Relaxed structures from a DFT study of SiN(CH3)2 adsorbed on Co/Si-terminated CoSi(100)

They can include metastable forms and reference structures, such as a clean host or a free molecule. Learned potentials proposed many of the starting structures, and made any amorphous part.

A slab (C2Co48H6NSi49), relaxed in rev-vdW-DF2 with the first 48 atoms held:
106
Lattice="12.4992 0 0 -3.1248 9.3744 0 0 0 25" pbc="T T F"
Co 0 2.219 6
Co 6.25 2.219 6
Co 3.125 5.344 6
Co 9.374 5.344 6
Co 0 8.469 6
Co 6.25 8.469 6
Si 0.983 0 6.055
Si 7.232 0 6.055
Si 4.107 3.125 6.055
Si 10.357 3.125 6.055
Si 0.983 6.25 6.055
Si 7.232 6.25 6.055
Si 4.687 0.58 6.874
Si 10.937 0.58 6.874
Co 2.468 1.562 6.929
Co 8.718 1.562 6.929
Si 1.562 3.704 6.874
Si 7.812 3.704 6.874
Co -0.657 4.687 6.929
Co 5.593 4.687 6.929
Si -1.562 6.829 6.874
Si 4.687 6.829 6.874
Co 2.468 7.812 6.929
Co 8.718 7.812 6.929
Co 4.687 2.468 8.21
Co 10.937 2.468 8.21
Co 1.562 5.593 8.21
Co 7.812 5.593 8.21
Co -1.562 8.718 8.21
Co 4.687 8.718 8.21
Si 0.58 1.562 8.264
Si 6.829 1.562 8.264
Si 3.704 4.687 8.264
Si 9.954 4.687 8.264
Si 0.58 7.812 8.264
Si 6.829 7.812 8.264
Co 5.344 0 9.139
Co 11.594 0 9.139
Si 3.125 0.983 9.084
Si 9.374 0.983 9.084
Co 2.219 3.125 9.139
Co 8.469 3.125 9.139
Si 0 4.107 9.084
Si 6.25 4.107 9.084
Co -0.906 6.25 9.139
Co 5.344 6.25 9.139
Si 3.125 7.232 9.084
Si 9.374 7.232 9.084
Co 0.009 2.207 10.421
Co 6.265 2.211 10.423
Co 3.152 5.345 10.402
Co 9.387 5.346 10.426
Si 0.985 6.28 10.443
Co 0.012 8.494 10.43
Co 6.256 8.459 10.431
Si 0.985 0.008 10.509
Si 4.117 3.12 10.484
Si 10.351 3.114 10.491
Si 7.237 6.25 10.502
Si 4.1 9.361 10.512
Si 10.949 0.545 11.306
Si 4.696 0.587 11.319
Co 8.731 1.523 11.315
Si 1.571 3.671 11.283
Si 7.829 3.692 11.3
Co -0.664 4.679 11.295
Co 5.635 4.658 11.295
Si -1.535 6.822 11.325
Si 4.679 6.816 11.318
Co 2.475 7.783 11.348
Co 8.75 7.772 11.333
Co 2.468 1.581 11.372
Co 1.612 5.553 12.486
Co 10.967 2.446 12.602
Co 4.736 2.513 12.612
Co 7.887 5.616 12.629
Co -1.523 8.739 12.629
Co 4.713 8.712 12.634
Si 3.735 4.676 12.737
Si 0.591 7.867 12.802
Si 0.635 1.529 12.912
Si 6.861 1.541 12.866
Si 10.006 4.685 12.884
Si 6.846 7.781 12.853
Co 8.48 3.07 13.39
Si -0.003 3.997 13.359
Co 5.327 6.175 13.404
Co 8.469 9.299 13.417
Co 2.183 9.359 13.421
Si 9.457 0.913 13.47
Si 3.206 1.029 13.543
Si 6.366 4.066 13.457
Co -0.764 6.148 13.489
Si 9.524 7.179 13.507
Co 2.172 3.163 13.584
Si 3.156 7.172 13.635
Si 1.298 5.759 14.747
N 2.051 4.091 15.425
H 4.045 4.843 15.469
H 0.15 3.258 15.928
C 3.345 4.292 16.114
H 3.79 3.313 16.356
C 1.148 3.389 16.368
H 1.561 2.394 16.594
H 3.201 4.866 17.047
H 1.047 3.961 17.308

A slab (C2Co48H6NSi49), relaxed in rev-vdW-DF2 with the first 48 atoms held:
106
Lattice="12.4992 0 0 -3.1248 9.3744 0 0 0 25" pbc="T T F"
Co 0 2.219 6
Co 6.25 2.219 6
Co 3.125 5.344 6
Co 9.374 5.344 6
Co 0 8.469 6
Co 6.25 8.469 6
Si 0.983 0 6.055
Si 7.232 0 6.055
Si 4.107 3.125 6.055
Si 10.357 3.125 6.055
Si 0.983 6.25 6.055
Si 7.232 6.25 6.055
Si 4.687 0.58 6.874
Si 10.937 0.58 6.874
Co 2.468 1.562 6.929
Co 8.718 1.562 6.929
Si 1.562 3.704 6.874
Si 7.812 3.704 6.874
Co -0.657 4.687 6.929
Co 5.593 4.687 6.929
Si -1.562 6.829 6.874
Si 4.687 6.829 6.874
Co 2.468 7.812 6.929
Co 8.718 7.812 6.929
Co 4.687 2.468 8.21
Co 10.937 2.468 8.21
Co 1.562 5.593 8.21
Co 7.812 5.593 8.21
Co -1.562 8.718 8.21
Co 4.687 8.718 8.21
Si 0.58 1.562 8.264
Si 6.829 1.562 8.264
Si 3.704 4.687 8.264
Si 9.954 4.687 8.264
Si 0.58 7.812 8.264
Si 6.829 7.812 8.264
Co 5.344 0 9.139
Co 11.594 0 9.139
Si 3.125 0.983 9.084
Si 9.374 0.983 9.084
Co 2.219 3.125 9.139
Co 8.469 3.125 9.139
Si 0 4.107 9.084
Si 6.25 4.107 9.084
Co -0.906 6.25 9.139
Co 5.344 6.25 9.139
Si 3.125 7.232 9.084
Si 9.374 7.232 9.084
Co 0.013 2.219 10.423
Co 6.258 2.214 10.425
Co 3.135 5.344 10.423
Co 9.388 5.348 10.426
Co 0.011 8.465 10.425
Co 6.257 8.465 10.419
Si 7.234 0 10.497
Si 4.104 3.124 10.494
Si 10.357 3.13 10.483
Si 0.984 6.253 10.494
Si 7.231 6.253 10.494
Si -2.142 9.372 10.504
Si 4.689 0.571 11.306
Si 10.943 0.575 11.293
Co 2.472 1.536 11.33
Co 8.737 1.533 11.315
Si 1.57 3.712 11.297
Si 7.816 3.683 11.301
Co -0.641 4.668 11.307
Co 5.604 4.661 11.307
Si -1.553 6.819 11.307
Si 4.694 6.823 11.3
Co 2.494 7.79 11.309
Co 8.739 7.798 11.339
Co 4.736 2.495 12.608
Co 10.966 2.492 12.593
Co 1.607 5.621 12.619
Co 7.838 5.585 12.599
Co 4.748 8.743 12.618
Co -1.454 8.72 12.662
Si 6.862 1.548 12.842
Si 0.582 1.629 12.821
Si 9.995 4.649 12.844
Si 0.647 7.784 12.84
Si 6.865 7.806 12.849
Si 3.738 4.682 12.851
Co 2.202 3.1 13.407
Co 8.466 3.062 13.415
Co -0.942 6.225 13.432
Co 5.344 6.205 13.395
Co 2.221 9.331 13.406
Co 8.505 9.34 13.444
Si 3.23 0.972 13.492
Si 9.484 0.951 13.496
Si 0.082 4.101 13.488
Si 6.336 4.065 13.473
Si 9.387 7.084 13.474
Si 3.23 7.206 13.479
Si -2.266 9.013 14.728
H 0.284 8.302 15.821
N -1.643 9.008 16.314
C -0.291 8.628 16.699
H 12.125 0.294 17.064
H 3.364 0.101 17.168
C 0.632 0.042 17.428
H -0.322 7.794 17.422
H 1.053 0.928 17.935
H -2.579 8.6 18.167

A slab (C2Co48H6NSi49), relaxed in rev-vdW-DF2 with the first 48 atoms held:
106
Lattice="12.4992 0 0 -3.1248 9.3744 0 0 0 25" pbc="T T F"
Co 0 2.219 6
Co 6.25 2.219 6
Co 3.125 5.344 6
Co 9.374 5.344 6
Co 0 8.469 6
Co 6.25 8.469 6
Si 0.983 0 6.055
Si 7.232 0 6.055
Si 4.107 3.125 6.055
Si 10.357 3.125 6.055
Si 0.983 6.25 6.055
Si 7.232 6.25 6.055
Si 4.687 0.58 6.874
Si 10.937 0.58 6.874
Co 2.468 1.562 6.929
Co 8.718 1.562 6.929
Si 1.562 3.704 6.874
Si 7.812 3.704 6.874
Co -0.657 4.687 6.929
Co 5.593 4.687 6.929
Si -1.562 6.829 6.874
Si 4.687 6.829 6.874
Co 2.468 7.812 6.929
Co 8.718 7.812 6.929
Co 4.687 2.468 8.21
Co 10.937 2.468 8.21
Co 1.562 5.593 8.21
Co 7.812 5.593 8.21
Co -1.562 8.718 8.21
Co 4.687 8.718 8.21
Si 0.58 1.562 8.264
Si 6.829 1.562 8.264
Si 3.704 4.687 8.264
Si 9.954 4.687 8.264
Si 0.58 7.812 8.264
Si 6.829 7.812 8.264
Co 5.344 0 9.139
Co 11.594 0 9.139
Si 3.125 0.983 9.084
Si 9.374 0.983 9.084
Co 2.219 3.125 9.139
Co 8.469 3.125 9.139
Si 0 4.107 9.084
Si 6.25 4.107 9.084
Co -0.906 6.25 9.139
Co 5.344 6.25 9.139
Si 3.125 7.232 9.084
Si 9.374 7.232 9.084
Co 0.013 2.203 10.428
Co 6.262 2.239 10.43
Co 3.138 5.338 10.42
Co 9.393 5.336 10.442
Co 0.013 8.458 10.42
Co 6.238 8.47 10.389
Si 7.216 0.023 10.466
Si 4.106 3.137 10.508
Si 10.363 3.116 10.498
Si 0.988 6.235 10.497
Si 7.248 6.23 10.495
Si -2.141 9.363 10.502
Si 4.684 0.573 11.304
Si 10.958 0.568 11.311
Co 2.478 1.523 11.322
Co 8.728 1.553 11.296
Si 1.58 3.677 11.306
Si 7.827 3.711 11.31
Co -0.621 4.639 11.312
Si -1.526 6.812 11.291
Si 4.667 6.808 11.323
Co 2.475 7.786 11.305
Co 8.758 7.776 11.337
Co 5.604 4.702 11.351
Si 6.735 7.893 12.542
Co 10.974 2.448 12.623
Co 4.724 2.489 12.617
Co 1.648 5.596 12.617
Co -1.508 8.725 12.629
Co 4.664 8.77 12.565
Co 7.901 5.635 12.679
Si 0.629 7.799 12.844
Si 0.579 1.482 12.89
Si 6.854 1.56 12.855
Si 10.028 4.641 12.865
Si 3.78 4.681 12.941
Co 2.215 3.054 13.403
Co 8.457 3.09 13.416
Co -0.83 6.161 13.382
Co 2.21 9.329 13.412
Si 3.221 0.935 13.486
Si 9.396 0.976 13.481
Si 0.121 4.03 13.467
Si 6.342 4.048 13.458
Si 9.636 7.124 13.524
Si 3.203 7.208 13.469
Co 8.315 9.212 13.534
Co 5.424 6.235 13.558
Si 7.545 7.155 14.571
N 6.068 6.674 15.538
H 5.236 8.628 15.561
H 6.886 4.771 16.026
C 5.344 7.762 16.225
C 6.225 5.531 16.464
H 4.336 7.406 16.493
H 5.239 5.077 16.65
H 5.875 8.067 17.144
H 6.653 5.868 17.424

A slab (C2Co48H6NSi49), relaxed in rev-vdW-DF2 with the first 48 atoms held:
106
Lattice="12.4992 0 0 -3.1248 9.3744 0 0 0 25" pbc="T T F"
Co 0 2.219 6
Co 6.25 2.219 6
Co 3.125 5.344 6
Co 9.374 5.344 6
Co 0 8.469 6
Co 6.25 8.469 6
Si 0.983 0 6.055
Si 7.232 0 6.055
Si 4.107 3.125 6.055
Si 10.357 3.125 6.055
Si 0.983 6.25 6.055
Si 7.232 6.25 6.055
Si 4.687 0.58 6.874
Si 10.937 0.58 6.874
Co 2.468 1.562 6.929
Co 8.718 1.562 6.929
Si 1.562 3.704 6.874
Si 7.812 3.704 6.874
Co -0.657 4.687 6.929
Co 5.593 4.687 6.929
Si -1.562 6.829 6.874
Si 4.687 6.829 6.874
Co 2.468 7.812 6.929
Co 8.718 7.812 6.929
Co 4.687 2.468 8.21
Co 10.937 2.468 8.21
Co 1.562 5.593 8.21
Co 7.812 5.593 8.21
Co -1.562 8.718 8.21
Co 4.687 8.718 8.21
Si 0.58 1.562 8.264
Si 6.829 1.562 8.264
Si 3.704 4.687 8.264
Si 9.954 4.687 8.264
Si 0.58 7.812 8.264
Si 6.829 7.812 8.264
Co 5.344 0 9.139
Co 11.594 0 9.139
Si 3.125 0.983 9.084
Si 9.374 0.983 9.084
Co 2.219 3.125 9.139
Co 8.469 3.125 9.139
Si 0 4.107 9.084
Si 6.25 4.107 9.084
Co -0.906 6.25 9.139
Co 5.344 6.25 9.139
Si 3.125 7.232 9.084
Si 9.374 7.232 9.084
Co 0.01 2.225 10.431
Co 6.261 2.215 10.421
Co 3.135 5.338 10.421
Co 9.387 5.341 10.416
Co 0.003 8.466 10.441
Co 6.267 8.465 10.43
Si 0.982 0.009 10.481
Si 7.237 0 10.49
Si 4.107 3.127 10.492
Si 10.359 3.126 10.499
Si 0.983 6.247 10.492
Si 7.232 6.248 10.49
Si 4.695 0.576 11.3
Si 10.947 0.566 11.314
Co 2.483 1.537 11.319
Co 8.743 1.529 11.313
Si 1.563 3.697 11.309
Si 7.82 3.68 11.298
Co -0.653 4.685 11.338
Co 5.611 4.66 11.31
Si -1.56 6.835 11.305
Si 4.692 6.816 11.302
Co 2.499 7.784 11.298
Co 8.745 7.791 11.312
Co 4.742 2.497 12.605
Co 10.988 2.481 12.621
Co 1.605 5.603 12.611
Co 7.843 5.583 12.598
Co 4.732 8.739 12.607
Co -1.517 8.754 12.67
Si 6.865 1.549 12.844
Si 0.605 1.575 12.835
Si 3.735 4.675 12.842
Si 0.672 7.776 12.813
Si 6.845 7.808 12.843
Si 9.999 4.655 12.855
Co 2.211 3.082 13.413
Co 8.472 3.065 13.4
Co 5.337 6.198 13.402
Co 2.216 9.328 13.398
Co 8.478 9.308 13.436
Si 9.478 0.94 13.487
Si 3.24 0.964 13.484
Si 0.09 4.087 13.528
Si 6.343 4.061 13.478
Co -0.887 6.225 13.461
Si 9.328 7.114 13.454
Si 3.224 7.202 13.483
Si -1.275 7.942 14.735
H 1.131 1.074 15.867
N -1.225 8.537 16.327
C 1.512 0.509 16.729
H -0.489 6.696 17.041
H 2.374 1.055 17.152
C -0.74 7.697 17.418
H 0.717 0.464 17.494
H 0.165 8.137 17.872
H -1.511 7.599 18.202

A slab (C2Co48H6NSi49), relaxed in rev-vdW-DF2 with the first 48 atoms held:
106
Lattice="12.4992 0 0 -3.1248 9.3744 0 0 0 25" pbc="T T F"
Co 0 2.219 6
Co 6.25 2.219 6
Co 3.125 5.344 6
Co 9.374 5.344 6
Co 0 8.469 6
Co 6.25 8.469 6
Si 0.983 0 6.055
Si 7.232 0 6.055
Si 4.107 3.125 6.055
Si 10.357 3.125 6.055
Si 0.983 6.25 6.055
Si 7.232 6.25 6.055
Si 4.687 0.58 6.874
Si 10.937 0.58 6.874
Co 2.468 1.562 6.929
Co 8.718 1.562 6.929
Si 1.562 3.704 6.874
Si 7.812 3.704 6.874
Co -0.657 4.687 6.929
Co 5.593 4.687 6.929
Si -1.562 6.829 6.874
Si 4.687 6.829 6.874
Co 2.468 7.812 6.929
Co 8.718 7.812 6.929
Co 4.687 2.468 8.21
Co 10.937 2.468 8.21
Co 1.562 5.593 8.21
Co 7.812 5.593 8.21
Co -1.562 8.718 8.21
Co 4.687 8.718 8.21
Si 0.58 1.562 8.264
Si 6.829 1.562 8.264
Si 3.704 4.687 8.264
Si 9.954 4.687 8.264
Si 0.58 7.812 8.264
Si 6.829 7.812 8.264
Co 5.344 0 9.139
Co 11.594 0 9.139
Si 3.125 0.983 9.084
Si 9.374 0.983 9.084
Co 2.219 3.125 9.139
Co 8.469 3.125 9.139
Si 0 4.107 9.084
Si 6.25 4.107 9.084
Co -0.906 6.25 9.139
Co 5.344 6.25 9.139
Si 3.125 7.232 9.084
Si 9.374 7.232 9.084
Co 0.014 2.224 10.426
Co 6.26 2.219 10.423
Co 3.136 5.341 10.425
Co 9.382 5.34 10.419
Co 0.013 8.469 10.423
Co 6.258 8.463 10.425
Si 0.983 0.005 10.483
Si 7.229 -0.001 10.494
Si 4.109 3.128 10.494
Si 10.356 3.128 10.494
Si 0.983 6.248 10.504
Si 7.234 6.25 10.497
Si 4.694 0.587 11.297
Si 10.941 0.558 11.301
Co 2.484 1.543 11.307
Co 8.729 1.536 11.307
Si 1.572 3.694 11.307
Si 7.819 3.698 11.3
Co -0.635 4.673 11.34
Co 5.619 4.665 11.308
Si -1.556 6.824 11.293
Si 4.689 6.821 11.306
Co 2.472 7.785 11.33
Co 8.738 7.783 11.315
Co 4.732 2.497 12.619
Co 10.963 2.46 12.599
Co 7.873 5.619 12.618
Co -1.533 8.742 12.593
Co 4.736 8.745 12.608
Co 1.671 5.595 12.662
Si 0.621 1.524 12.844
Si 3.772 4.659 12.84
Si 9.991 4.681 12.849
Si 6.863 7.798 12.842
Si 0.582 7.879 12.821
Si 6.863 1.558 12.851
Co 2.183 3.1 13.432
Co 8.469 3.08 13.395
Co -0.869 6.215 13.445
Co 5.346 6.206 13.406
Co 2.202 9.35 13.407
Co 8.466 9.312 13.415
Si 9.461 0.94 13.473
Si 3.207 0.977 13.488
Si 0.012 3.959 13.474
Si 6.356 4.081 13.479
Si 3.23 7.222 13.492
Si 9.485 7.2 13.497
Si 0.86 5.886 14.728
H 3.414 5.174 15.815
N 1.489 5.883 16.312
C 2.84 5.497 16.694
H -0.363 6.548 17.068
H 3.372 6.341 17.167
H 2.808 4.659 17.413
C 0.643 6.291 17.429
H 1.069 7.175 17.937
H 0.555 5.475 18.167
